Relaxed structures from a DFT study of ClF3 adsorbed on bare rutile SnO2(110)

They can include metastable forms and reference structures, such as a clean host or a free molecule. Learned potentials proposed many of the starting structures, and made any amorphous part.

A slab (ClF3O96Sn48), relaxed in r2SCAN+rVV10 with the first 72 atoms held:
148
Lattice="11.7086 0 0 4.0184 10.9974 0 0 0 34" pbc="T T F"
O 7.163 0.916 5
O 9.784 2.749 5
O 12.405 4.582 5
O 3.318 6.415 5
O 5.939 8.248 5
O 8.56 10.081 5
Sn 5.852 0 6.164
Sn 8.473 1.833 6.164
Sn 11.095 3.666 6.164
Sn 13.716 5.498 6.164
Sn 4.628 7.331 6.164
Sn 7.25 9.164 6.164
O 9.682 0.104 6.285
O 4.644 1.728 6.286
O 12.303 1.937 6.285
O 7.265 3.561 6.286
O 3.216 3.77 6.285
O 9.886 5.394 6.286
O 5.837 5.603 6.285
O 12.507 7.226 6.286
O 8.458 7.436 6.285
O 3.42 9.059 6.286
O 11.079 9.269 6.285
O 6.041 10.892 6.286
Sn 11.706 0 6.57
Sn 2.619 1.833 6.57
Sn 5.24 3.666 6.57
Sn 7.861 5.498 6.57
Sn 10.482 7.331 6.57
Sn 13.104 9.164 6.57
O 7.163 0.916 7.616
O 9.784 2.749 7.616
O 12.405 4.582 7.616
O 3.318 6.415 7.616
O 5.939 8.248 7.616
O 8.56 10.08 7.616
O 11.706 0 8.556
O 2.619 1.833 8.556
O 5.24 3.666 8.556
O 7.861 5.499 8.556
O 10.482 7.332 8.556
O 13.103 9.165 8.556
Sn 7.163 0.916 9.634
Sn 9.784 2.749 9.634
Sn 12.405 4.582 9.634
Sn 3.317 6.415 9.634
Sn 5.939 8.248 9.634
Sn 8.56 10.081 9.634
O 9.226 0.756 9.745
O 5.099 1.077 9.744
O 11.848 2.589 9.745
O 7.72 2.91 9.744
O 2.76 4.421 9.745
O 10.341 4.743 9.744
O 5.381 6.254 9.745
O 12.962 6.576 9.744
O 8.002 8.087 9.745
O 3.875 8.409 9.744
O 10.623 9.92 9.745
O 6.496 10.242 9.744
Sn 1.308 0.916 9.898
Sn 3.929 2.749 9.898
Sn 6.551 4.582 9.898
Sn 9.172 6.415 9.898
Sn 11.793 8.248 9.898
Sn 14.414 10.081 9.898
O 11.706 0 11.166
O 2.619 1.833 11.166
O 5.24 3.666 11.166
O 7.861 5.498 11.166
O 10.482 7.331 11.166
O 13.104 9.164 11.166
O 7.168 0.913 11.715
O 9.787 2.744 11.72
O 12.405 4.577 11.715
O 3.329 6.442 11.723
O 5.93 8.261 11.742
O 8.53 10.079 11.723
Sn 8.47 1.835 12.987
Sn 11.093 3.67 12.987
Sn 2.012 5.504 12.969
Sn 4.641 7.342 13.041
Sn 7.234 9.155 13.041
Sn 9.863 10.994 12.968
O 4.685 1.676 13.132
O 7.303 3.503 13.138
O 3.179 3.831 13.113
O 9.926 5.337 13.138
O 5.8 5.657 13.145
O 12.541 7.17 13.132
O 8.42 7.489 13.144
O 11.034 9.324 13.113
Sn 11.703 0.005 13.245
O 9.645 0.163 13.151
Sn 2.625 1.844 13.226
O 12.261 1.992 13.151
O 3.452 9.018 13.181
Sn 13.091 9.162 13.226
O 6.069 10.848 13.181
Sn 5.24 3.67 13.251
Sn 7.86 5.5 13.253
Sn 10.478 7.333 13.252
O 7.167 0.908 14.326
O 9.785 2.747 14.329
O 12.411 4.575 14.326
O 3.301 6.393 14.317
O 8.586 10.089 14.317
O 5.942 8.243 14.404
O 2.628 1.909 15.236
O 13.028 9.181 15.236
O 11.669 0.053 15.302
O 5.24 3.657 15.27
O 7.878 5.474 15.267
O 10.489 7.328 15.27
Sn 7.165 0.916 16.311
Sn 9.773 2.765 16.309
Sn 12.404 4.579 16.311
Sn 3.309 6.414 16.3
Sn 8.563 10.088 16.299
O 3.848 8.365 16.447
O 6.545 10.251 16.446
O 5.307 6.288 16.549
O 7.996 8.168 16.549
Sn 5.932 8.257 16.481
O 9.211 0.809 16.616
Sn 1.37 0.951 16.597
O 5.139 1.03 16.586
O 11.802 2.621 16.616
O 7.756 2.847 16.605
O 2.711 4.474 16.619
O 10.387 4.686 16.604
O 12.992 6.521 16.586
O 10.591 9.984 16.619
Sn 14.359 10.034 16.596
Sn 3.946 2.764 16.732
Sn 6.537 4.6 16.716
Sn 9.158 6.433 16.716
Sn 11.773 8.237 16.732
O 2.606 1.821 17.864
O 5.257 3.657 17.897
O 7.857 5.503 17.875
O 10.484 7.312 17.897
O 13.118 9.172 17.863
O 4.06 10.932 17.854
F 5.797 8.45 18.436
Cl 4.565 10.193 19.497
F 11.406 0.392 20.211
F 4.967 9.601 21.045

A slab (ClF3O96Sn48), relaxed in r2SCAN+rVV10 with the first 72 atoms held:
148
Lattice="11.7086 0 0 4.0184 10.9974 0 0 0 34" pbc="T T F"
O 7.163 0.916 5
O 9.784 2.749 5
O 12.405 4.582 5
O 3.318 6.415 5
O 5.939 8.248 5
O 8.56 10.081 5
Sn 5.852 0 6.164
Sn 8.473 1.833 6.164
Sn 11.095 3.666 6.164
Sn 13.716 5.498 6.164
Sn 4.628 7.331 6.164
Sn 7.25 9.164 6.164
O 9.682 0.104 6.285
O 4.644 1.728 6.286
O 12.303 1.937 6.285
O 7.265 3.561 6.286
O 3.216 3.77 6.285
O 9.886 5.394 6.286
O 5.837 5.603 6.285
O 12.507 7.226 6.286
O 8.458 7.436 6.285
O 3.42 9.059 6.286
O 11.079 9.269 6.285
O 6.041 10.892 6.286
Sn 11.706 0 6.57
Sn 2.619 1.833 6.57
Sn 5.24 3.666 6.57
Sn 7.861 5.498 6.57
Sn 10.482 7.331 6.57
Sn 13.104 9.164 6.57
O 7.163 0.916 7.616
O 9.784 2.749 7.616
O 12.405 4.582 7.616
O 3.318 6.415 7.616
O 5.939 8.248 7.616
O 8.56 10.08 7.616
O 11.706 0 8.556
O 2.619 1.833 8.556
O 5.24 3.666 8.556
O 7.861 5.499 8.556
O 10.482 7.332 8.556
O 13.103 9.165 8.556
Sn 7.163 0.916 9.634
Sn 9.784 2.749 9.634
Sn 12.405 4.582 9.634
Sn 3.317 6.415 9.634
Sn 5.939 8.248 9.634
Sn 8.56 10.081 9.634
O 9.226 0.756 9.745
O 5.099 1.077 9.744
O 11.848 2.589 9.745
O 7.72 2.91 9.744
O 2.76 4.421 9.745
O 10.341 4.743 9.744
O 5.381 6.254 9.745
O 12.962 6.576 9.744
O 8.002 8.087 9.745
O 3.875 8.409 9.744
O 10.623 9.92 9.745
O 6.496 10.242 9.744
Sn 1.308 0.916 9.898
Sn 3.929 2.749 9.898
Sn 6.551 4.582 9.898
Sn 9.172 6.415 9.898
Sn 11.793 8.248 9.898
Sn 14.414 10.081 9.898
O 11.706 0 11.166
O 2.619 1.833 11.166
O 5.24 3.666 11.166
O 7.861 5.498 11.166
O 10.482 7.331 11.166
O 13.104 9.164 11.166
O 7.157 0.919 11.715
O 9.813 2.751 11.724
O 12.414 4.57 11.742
O 3.305 6.388 11.723
O 5.938 8.254 11.715
O 8.556 10.086 11.72
Sn 8.48 1.836 12.969
Sn 11.109 3.675 13.042
Sn 13.702 5.488 13.042
Sn 4.623 7.326 12.968
Sn 7.25 9.16 12.987
Sn 9.874 10.995 12.987
O 9.64 0.157 13.132
O 7.309 3.506 13.113
O 9.923 5.341 13.144
O 5.802 5.661 13.132
O 12.543 7.173 13.144
O 8.417 7.493 13.138
O 3.456 9 13.113
O 11.04 9.327 13.138
O 4.68 1.67 13.15
Sn 2.622 1.828 13.245
O 12.275 1.983 13.182
Sn 5.252 3.668 13.226
O 3.183 3.812 13.181
O 6.083 10.838 13.151
Sn 15.719 10.987 13.226
Sn 7.865 5.497 13.252
Sn 10.484 7.33 13.253
Sn 13.104 9.16 13.252
O 7.158 0.925 14.326
O 9.757 2.742 14.318
O 3.333 6.438 14.318
O 5.932 8.255 14.326
O 8.558 10.084 14.329
O 12.401 4.588 14.405
O 5.316 3.648 15.236
O 4.006 10.92 15.236
O 2.657 1.779 15.302
O 7.854 5.502 15.27
O 10.466 7.355 15.268
O 13.103 9.172 15.27
Sn 7.16 0.917 16.311
Sn 9.78 2.741 16.3
Sn 3.326 6.416 16.3
Sn 5.939 8.251 16.311
Sn 8.571 10.065 16.309
O 11.798 2.578 16.446
O 2.787 4.464 16.445
Sn 12.412 4.573 16.482
O 10.347 4.661 16.55
O 9.186 0.802 16.586
Sn 1.246 0.881 16.596
O 5.114 1.023 16.618
Sn 3.984 2.795 16.597
O 7.753 2.846 16.62
O 5.351 6.308 16.585
O 13.037 6.542 16.55
O 7.956 8.143 16.604
O 3.924 8.356 16.62
O 10.587 9.983 16.604
O 6.542 10.208 16.617
Sn 6.57 4.592 16.732
Sn 9.185 6.396 16.716
Sn 11.806 8.229 16.716
Sn 14.398 10.066 16.733
O 0.01 0.012 17.864
O 2.573 1.898 17.854
O 5.225 3.658 17.864
O 7.859 5.518 17.897
O 10.485 7.327 17.875
O 13.086 9.173 17.898
F 12.548 4.378 18.436
Cl 2.055 2.62 19.499
F 2.888 1.409 20.208
F 1.638 3.195 21.05

A slab (ClF3O96Sn48), relaxed in r2SCAN+rVV10 with the first 72 atoms held:
148
Lattice="11.7086 0 0 4.0184 10.9974 0 0 0 34" pbc="T T F"
O 7.163 0.916 5
O 9.784 2.749 5
O 12.405 4.582 5
O 3.318 6.415 5
O 5.939 8.248 5
O 8.56 10.081 5
Sn 5.852 0 6.164
Sn 8.473 1.833 6.164
Sn 11.095 3.666 6.164
Sn 13.716 5.498 6.164
Sn 4.628 7.331 6.164
Sn 7.25 9.164 6.164
O 9.682 0.104 6.285
O 4.644 1.728 6.286
O 12.303 1.937 6.285
O 7.265 3.561 6.286
O 3.216 3.77 6.285
O 9.886 5.394 6.286
O 5.837 5.603 6.285
O 12.507 7.226 6.286
O 8.458 7.436 6.285
O 3.42 9.059 6.286
O 11.079 9.269 6.285
O 6.041 10.892 6.286
Sn 11.706 0 6.57
Sn 2.619 1.833 6.57
Sn 5.24 3.666 6.57
Sn 7.861 5.498 6.57
Sn 10.482 7.331 6.57
Sn 13.104 9.164 6.57
O 7.163 0.916 7.616
O 9.784 2.749 7.616
O 12.405 4.582 7.616
O 3.318 6.415 7.616
O 5.939 8.248 7.616
O 8.56 10.08 7.616
O 11.706 0 8.556
O 2.619 1.833 8.556
O 5.24 3.666 8.556
O 7.861 5.499 8.556
O 10.482 7.332 8.556
O 13.103 9.165 8.556
Sn 7.163 0.916 9.634
Sn 9.784 2.749 9.634
Sn 12.405 4.582 9.634
Sn 3.317 6.415 9.634
Sn 5.939 8.248 9.634
Sn 8.56 10.081 9.634
O 9.226 0.756 9.745
O 5.099 1.077 9.744
O 11.848 2.589 9.745
O 7.72 2.91 9.744
O 2.76 4.421 9.745
O 10.341 4.743 9.744
O 5.381 6.254 9.745
O 12.962 6.576 9.744
O 8.002 8.087 9.745
O 3.875 8.409 9.744
O 10.623 9.92 9.745
O 6.496 10.242 9.744
Sn 1.308 0.916 9.898
Sn 3.929 2.749 9.898
Sn 6.551 4.582 9.898
Sn 9.172 6.415 9.898
Sn 11.793 8.248 9.898
Sn 14.414 10.081 9.898
O 11.706 0 11.166
O 2.619 1.833 11.166
O 5.24 3.666 11.166
O 7.861 5.498 11.166
O 10.482 7.331 11.166
O 13.104 9.164 11.166
O 7.179 0.913 11.719
O 9.797 2.776 11.74
O 12.383 4.586 11.745
O 3.29 6.413 11.722
O 5.948 8.239 11.717
O 8.567 10.07 11.717
Sn 5.856 0.005 12.976
Sn 8.487 1.844 13.003
Sn 13.699 5.486 13.026
Sn 4.62 7.327 12.972
Sn 7.248 9.165 12.986
O 9.65 0.163 13.127
O 4.687 1.67 13.126
O 7.294 3.504 13.131
Sn 11.1 3.668 13.078
O 3.178 3.821 13.143
O 5.788 5.657 13.113
O 3.464 9.004 13.118
O 6.084 10.832 13.129
Sn 2.622 1.831 13.25
O 12.27 1.986 13.157
Sn 5.234 3.664 13.25
O 9.916 5.356 13.192
Sn 7.847 5.492 13.215
O 12.536 7.183 13.175
Sn 10.484 7.334 13.238
O 8.425 7.493 13.162
Sn 13.114 9.174 13.219
O 11.039 9.319 13.156
Sn 0.002 0 13.251
O 7.159 0.897 14.324
O 3.33 6.431 14.322
O 5.944 8.239 14.329
O 8.564 10.078 14.325
O 9.753 2.743 14.371
O 12.42 4.6 14.395
O 7.766 5.519 15.22
O 13.135 9.212 15.228
O 2.67 1.784 15.262
O 5.237 3.662 15.268
O 10.461 7.386 15.31
O 4.043 10.943 15.266
Sn 7.166 0.905 16.306
Sn 3.318 6.425 16.305
Sn 5.94 8.245 16.313
Sn 8.548 10.095 16.303
O 11.807 2.615 16.4
Sn 9.777 2.759 16.408
O 10.345 4.741 16.426
O 2.764 4.505 16.547
Sn 12.413 4.57 16.463
Sn 9.111 6.36 16.538
O 12.996 6.571 16.518
O 9.168 0.787 16.582
O 5.152 1.01 16.622
O 7.722 2.846 16.552
O 5.354 6.316 16.623
O 8 8.131 16.618
Sn 11.869 8.287 16.575
O 3.914 8.357 16.612
O 10.576 9.932 16.62
O 6.538 10.169 16.622
Sn 1.294 0.942 16.694
Sn 3.922 2.761 16.716
Sn 6.53 4.557 16.722
Sn 14.43 10.103 16.73
O 7.913 5.484 17.836
F 10.493 7.299 17.842
O 0.009 0.015 17.888
O 2.609 1.84 17.869
O 5.237 3.654 17.901
O 13.081 9.154 17.857
F 12.242 4.568 18.439
O 10.008 2.744 18.604
Cl 10.165 4.023 19.424
F 8.769 4.091 20.304

A slab (ClF3O96Sn48), relaxed in r2SCAN+rVV10 with the first 72 atoms held:
148
Lattice="11.7086 0 0 4.0184 10.9974 0 0 0 34" pbc="T T F"
O 7.163 0.916 5
O 9.784 2.749 5
O 12.405 4.582 5
O 3.318 6.415 5
O 5.939 8.248 5
O 8.56 10.081 5
Sn 5.852 0 6.164
Sn 8.473 1.833 6.164
Sn 11.095 3.666 6.164
Sn 13.716 5.498 6.164
Sn 4.628 7.331 6.164
Sn 7.25 9.164 6.164
O 9.682 0.104 6.285
O 4.644 1.728 6.286
O 12.303 1.937 6.285
O 7.265 3.561 6.286
O 3.216 3.77 6.285
O 9.886 5.394 6.286
O 5.837 5.603 6.285
O 12.507 7.226 6.286
O 8.458 7.436 6.285
O 3.42 9.059 6.286
O 11.079 9.269 6.285
O 6.041 10.892 6.286
Sn 11.706 0 6.57
Sn 2.619 1.833 6.57
Sn 5.24 3.666 6.57
Sn 7.861 5.498 6.57
Sn 10.482 7.331 6.57
Sn 13.104 9.164 6.57
O 7.163 0.916 7.616
O 9.784 2.749 7.616
O 12.405 4.582 7.616
O 3.318 6.415 7.616
O 5.939 8.248 7.616
O 8.56 10.08 7.616
O 11.706 0 8.556
O 2.619 1.833 8.556
O 5.24 3.666 8.556
O 7.861 5.499 8.556
O 10.482 7.332 8.556
O 13.103 9.165 8.556
Sn 7.163 0.916 9.634
Sn 9.784 2.749 9.634
Sn 12.405 4.582 9.634
Sn 3.317 6.415 9.634
Sn 5.939 8.248 9.634
Sn 8.56 10.081 9.634
O 9.226 0.756 9.745
O 5.099 1.077 9.744
O 11.848 2.589 9.745
O 7.72 2.91 9.744
O 2.76 4.421 9.745
O 10.341 4.743 9.744
O 5.381 6.254 9.745
O 12.962 6.576 9.744
O 8.002 8.087 9.745
O 3.875 8.409 9.744
O 10.623 9.92 9.745
O 6.496 10.242 9.744
Sn 1.308 0.916 9.898
Sn 3.929 2.749 9.898
Sn 6.551 4.582 9.898
Sn 9.172 6.415 9.898
Sn 11.793 8.248 9.898
Sn 14.414 10.081 9.898
O 11.706 0 11.166
O 2.619 1.833 11.166
O 5.24 3.666 11.166
O 7.861 5.498 11.166
O 10.482 7.331 11.166
O 13.104 9.164 11.166
O 7.174 0.926 11.72
O 9.784 2.752 11.732
O 12.392 4.574 11.721
O 3.319 6.414 11.715
O 5.94 8.246 11.718
O 8.56 10.079 11.714
Sn 5.855 0.002 12.97
Sn 8.484 1.839 13.016
Sn 11.086 3.659 13.02
Sn 13.712 5.496 12.972
Sn 4.627 7.331 12.984
Sn 7.25 9.165 12.984
O 9.645 0.157 13.149
O 4.682 1.672 13.134
O 3.176 3.826 13.135
O 5.796 5.659 13.141
O 12.546 7.171 13.134
O 8.418 7.493 13.14
O 3.459 9.001 13.136
O 11.04 9.326 13.135
O 6.082 10.836 13.136
O 12.266 1.99 13.15
O 7.301 3.508 13.152
Sn 5.237 3.665 13.243
O 9.923 5.342 13.151
Sn 7.861 5.499 13.242
Sn 10.484 7.334 13.244
Sn 13.104 9.163 13.25
Sn 2.619 1.832 13.251
Sn 4.017 10.996 13.252
O 7.148 0.911 14.316
O 12.418 4.591 14.321
O 3.316 6.413 14.323
O 5.938 8.248 14.327
O 8.562 10.082 14.322
O 9.782 2.751 14.38
O 2.637 1.824 15.27
O 5.223 3.671 15.262
O 7.849 5.517 15.262
O 10.482 7.351 15.262
O 13.108 9.143 15.268
O 4.035 10.973 15.267
Sn 7.161 0.91 16.293
Sn 12.41 4.582 16.3
Sn 3.318 6.417 16.305
Sn 5.936 8.251 16.308
Sn 8.559 10.079 16.304
Sn 9.791 2.74 16.417
O 9.171 0.783 16.539
O 5.138 1.018 16.602
O 11.84 2.651 16.551
O 7.734 2.846 16.573
O 2.731 4.48 16.608
O 10.393 4.708 16.552
O 5.346 6.309 16.598
O 13.004 6.519 16.603
O 7.963 8.137 16.598
O 3.915 8.35 16.61
O 10.58 9.969 16.602
O 6.538 10.184 16.61
Sn 1.309 0.923 16.713
Sn 3.933 2.747 16.725
Sn 6.545 4.575 16.671
Sn 9.184 6.416 16.682
Sn 11.795 8.246 16.722
Sn 14.409 10.084 16.71
O 11.696 0.015 17.877
O 2.626 1.827 17.891
O 5.266 3.659 17.886
O 7.866 5.487 17.861
O 10.478 7.32 17.884
O 13.105 9.163 17.889
F 9.788 2.728 18.561
F 9.733 4.843 19.708
Cl 8.626 3.701 19.764
F 7.686 4.548 20.794

A slab (ClF3O96Sn48), relaxed in r2SCAN+rVV10 with the first 72 atoms held:
148
Lattice="11.7086 0 0 4.0184 10.9974 0 0 0 34" pbc="T T F"
O 7.163 0.916 5
O 9.784 2.749 5
O 12.405 4.582 5
O 3.318 6.415 5
O 5.939 8.248 5
O 8.56 10.081 5
Sn 5.852 0 6.164
Sn 8.473 1.833 6.164
Sn 11.095 3.666 6.164
Sn 13.716 5.498 6.164
Sn 4.628 7.331 6.164
Sn 7.25 9.164 6.164
O 9.682 0.104 6.285
O 4.644 1.728 6.286
O 12.303 1.937 6.285
O 7.265 3.561 6.286
O 3.216 3.77 6.285
O 9.886 5.394 6.286
O 5.837 5.603 6.285
O 12.507 7.226 6.286
O 8.458 7.436 6.285
O 3.42 9.059 6.286
O 11.079 9.269 6.285
O 6.041 10.892 6.286
Sn 11.706 0 6.57
Sn 2.619 1.833 6.57
Sn 5.24 3.666 6.57
Sn 7.861 5.498 6.57
Sn 10.482 7.331 6.57
Sn 13.104 9.164 6.57
O 7.163 0.916 7.616
O 9.784 2.749 7.616
O 12.405 4.582 7.616
O 3.318 6.415 7.616
O 5.939 8.248 7.616
O 8.56 10.08 7.616
O 11.706 0 8.556
O 2.619 1.833 8.556
O 5.24 3.666 8.556
O 7.861 5.499 8.556
O 10.482 7.332 8.556
O 13.103 9.165 8.556
Sn 7.163 0.916 9.634
Sn 9.784 2.749 9.634
Sn 12.405 4.582 9.634
Sn 3.317 6.415 9.634
Sn 5.939 8.248 9.634
Sn 8.56 10.081 9.634
O 9.226 0.756 9.745
O 5.099 1.077 9.744
O 11.848 2.589 9.745
O 7.72 2.91 9.744
O 2.76 4.421 9.745
O 10.341 4.743 9.744
O 5.381 6.254 9.745
O 12.962 6.576 9.744
O 8.002 8.087 9.745
O 3.875 8.409 9.744
O 10.623 9.92 9.745
O 6.496 10.242 9.744
Sn 1.308 0.916 9.898
Sn 3.929 2.749 9.898
Sn 6.551 4.582 9.898
Sn 9.172 6.415 9.898
Sn 11.793 8.248 9.898
Sn 14.414 10.081 9.898
O 11.706 0 11.166
O 2.619 1.833 11.166
O 5.24 3.666 11.166
O 7.861 5.498 11.166
O 10.482 7.331 11.166
O 13.104 9.164 11.166
O 7.169 0.907 11.748
O 9.767 2.724 11.723
O 12.411 4.574 11.714
O 3.311 6.426 11.72
O 5.931 8.259 11.714
O 8.575 10.106 11.727
Sn 11.087 3.662 12.962
Sn 13.714 5.498 12.989
Sn 4.63 7.333 12.986
Sn 7.259 9.17 12.966
Sn 5.869 0.012 13.058
O 4.683 1.681 13.149
Sn 8.454 1.822 13.05
O 3.176 3.832 13.125
O 9.923 5.337 13.129
O 5.796 5.665 13.129
O 12.542 7.163 13.122
O 8.419 7.494 13.127
O 11.036 9.316 13.141
Sn 0.002 0 13.239
O 9.657 0.153 13.183
Sn 2.626 1.839 13.228
O 12.263 1.986 13.154
O 7.301 3.513 13.153
Sn 7.86 5.503 13.248
O 3.462 9.011 13.161
Sn 13.093 9.158 13.221
O 6.073 10.841 13.152
Sn 5.242 3.671 13.256
Sn 10.478 7.327 13.252
O 9.812 2.762 14.31
O 12.403 4.573 14.325
O 3.315 6.422 14.333
O 5.941 8.254 14.318
O 8.525 10.075 14.325
O 7.172 0.909 14.427
O 2.615 1.872 15.241
O 13.089 9.102 15.224
O 5.211 3.713 15.269
O 7.848 5.543 15.263
O 10.486 7.295 15.269
O 4.055 10.975 15.307
Sn 9.773 2.777 16.285
Sn 12.408 4.589 16.31
Sn 3.313 6.417 16.317
Sn 5.945 8.238 16.298
Sn 8.55 10.092 16.309
O 9.284 0.826 16.52
Sn 7.167 0.913 16.534
O 5.08 1.018 16.518
O 7.783 2.899 16.477
O 10.553 9.928 16.49
Sn 1.357 0.962 16.621
O 11.806 2.631 16.616
O 2.716 4.476 16.608
O 10.395 4.694 16.603
O 5.329 6.322 16.618
O 13.002 6.532 16.61
O 7.953 8.16 16.609
O 3.913 8.382 16.589
Sn 14.353 10.046 16.555
O 6.493 10.193 16.616
Sn 3.952 2.751 16.727
Sn 6.564 4.576 16.712
Sn 9.165 6.421 16.719
Sn 11.754 8.252 16.73
O 13.117 9.198 17.835
O 2.589 1.846 17.87
O 5.247 3.678 17.884
O 7.853 5.515 17.881
O 10.476 7.315 17.9
O 15.706 10.976 17.907
F 7.254 0.907 18.451
Cl 10.844 0.725 19.339
F 0.597 0.813 20.028
F 10.21 1.409 20.769

A slab (ClF3O96Sn48), relaxed in r2SCAN+rVV10 with the first 72 atoms held:
148
Lattice="11.7086 0 0 4.0184 10.9974 0 0 0 34" pbc="T T F"
O 7.163 0.916 5
O 9.784 2.749 5
O 12.405 4.582 5
O 3.318 6.415 5
O 5.939 8.248 5
O 8.56 10.081 5
Sn 5.852 0 6.164
Sn 8.473 1.833 6.164
Sn 11.095 3.666 6.164
Sn 13.716 5.498 6.164
Sn 4.628 7.331 6.164
Sn 7.25 9.164 6.164
O 9.682 0.104 6.285
O 4.644 1.728 6.286
O 12.303 1.937 6.285
O 7.265 3.561 6.286
O 3.216 3.77 6.285
O 9.886 5.394 6.286
O 5.837 5.603 6.285
O 12.507 7.226 6.286
O 8.458 7.436 6.285
O 3.42 9.059 6.286
O 11.079 9.269 6.285
O 6.041 10.892 6.286
Sn 11.706 0 6.57
Sn 2.619 1.833 6.57
Sn 5.24 3.666 6.57
Sn 7.861 5.498 6.57
Sn 10.482 7.331 6.57
Sn 13.104 9.164 6.57
O 7.163 0.916 7.616
O 9.784 2.749 7.616
O 12.405 4.582 7.616
O 3.318 6.415 7.616
O 5.939 8.248 7.616
O 8.56 10.08 7.616
O 11.706 0 8.556
O 2.619 1.833 8.556
O 5.24 3.666 8.556
O 7.861 5.499 8.556
O 10.482 7.332 8.556
O 13.103 9.165 8.556
Sn 7.163 0.916 9.634
Sn 9.784 2.749 9.634
Sn 12.405 4.582 9.634
Sn 3.317 6.415 9.634
Sn 5.939 8.248 9.634
Sn 8.56 10.081 9.634
O 9.226 0.756 9.745
O 5.099 1.077 9.744
O 11.848 2.589 9.745
O 7.72 2.91 9.744
O 2.76 4.421 9.745
O 10.341 4.743 9.744
O 5.381 6.254 9.745
O 12.962 6.576 9.744
O 8.002 8.087 9.745
O 3.875 8.409 9.744
O 10.623 9.92 9.745
O 6.496 10.242 9.744
Sn 1.308 0.916 9.898
Sn 3.929 2.749 9.898
Sn 6.551 4.582 9.898
Sn 9.172 6.415 9.898
Sn 11.793 8.248 9.898
Sn 14.414 10.081 9.898
O 11.706 0 11.166
O 2.619 1.833 11.166
O 5.24 3.666 11.166
O 7.861 5.498 11.166
O 10.482 7.331 11.166
O 13.104 9.164 11.166
O 7.135 0.909 11.727
O 9.777 2.759 11.714
O 12.397 4.591 11.72
O 3.324 6.406 11.714
O 5.968 8.255 11.723
O 8.566 10.071 11.748
Sn 8.465 1.825 12.966
Sn 11.093 3.664 12.986
Sn 2.009 5.499 12.989
Sn 4.634 7.337 12.962
O 9.641 0.16 13.127
O 4.675 1.675 13.149
O 12.259 1.996 13.13
O 3.172 3.828 13.126
O 12.555 7.171 13.121
O 3.461 9.005 13.128
Sn 7.266 9.178 13.051
O 11.05 9.324 13.142
Sn 9.854 10.985 13.058
Sn 11.704 0.001 13.248
O 7.303 3.512 13.151
Sn 5.233 3.661 13.228
O 9.918 5.337 13.16
Sn 7.86 5.494 13.238
O 5.805 5.656 13.155
Sn 10.493 7.338 13.22
O 8.422 7.475 13.183
O 6.074 10.841 13.152
Sn 2.614 1.832 13.256
Sn 13.11 9.166 13.252
O 7.18 0.947 14.325
O 9.777 2.748 14.318
O 12.4 4.586 14.333
O 3.326 6.414 14.325
O 5.917 8.226 14.31
O 8.564 10.069 14.427
O 5.208 3.681 15.241
O 10.548 7.321 15.224
O 11.671 0.025 15.263
O 2.586 1.874 15.269
O 7.87 5.451 15.306
O 13.138 9.146 15.269
Sn 7.156 0.929 16.31
Sn 9.792 2.738 16.298
Sn 12.405 4.585 16.318
Sn 3.311 6.414 16.31
Sn 5.918 8.266 16.285
O 5.162 1.072 16.52
O 7.919 8.056 16.516
O 10.642 9.988 16.488
Sn 8.563 10.074 16.533
O 6.487 10.177 16.48
O 9.176 0.825 16.608
O 11.804 2.659 16.617
O 7.769 2.895 16.619
O 2.725 4.48 16.607
Sn 6.494 4.552 16.622
O 10.354 4.695 16.59
O 5.356 6.306 16.613
Sn 9.227 6.458 16.553
O 12.991 6.522 16.612
O 3.904 8.34 16.605
Sn 1.311 0.9 16.713
Sn 3.921 2.727 16.727
Sn 11.803 8.285 16.73
Sn 14.412 10.087 16.719
O 10.446 7.33 17.833
O 11.694 0.012 17.881
O 2.606 1.829 17.884
O 5.239 3.696 17.87
O 7.886 5.515 17.911
O 13.122 9.164 17.9
F 8.542 9.984 18.451
Cl 7.446 6.613 19.302
F 6.78 5.307 19.986
F 6.978 7.487 20.691
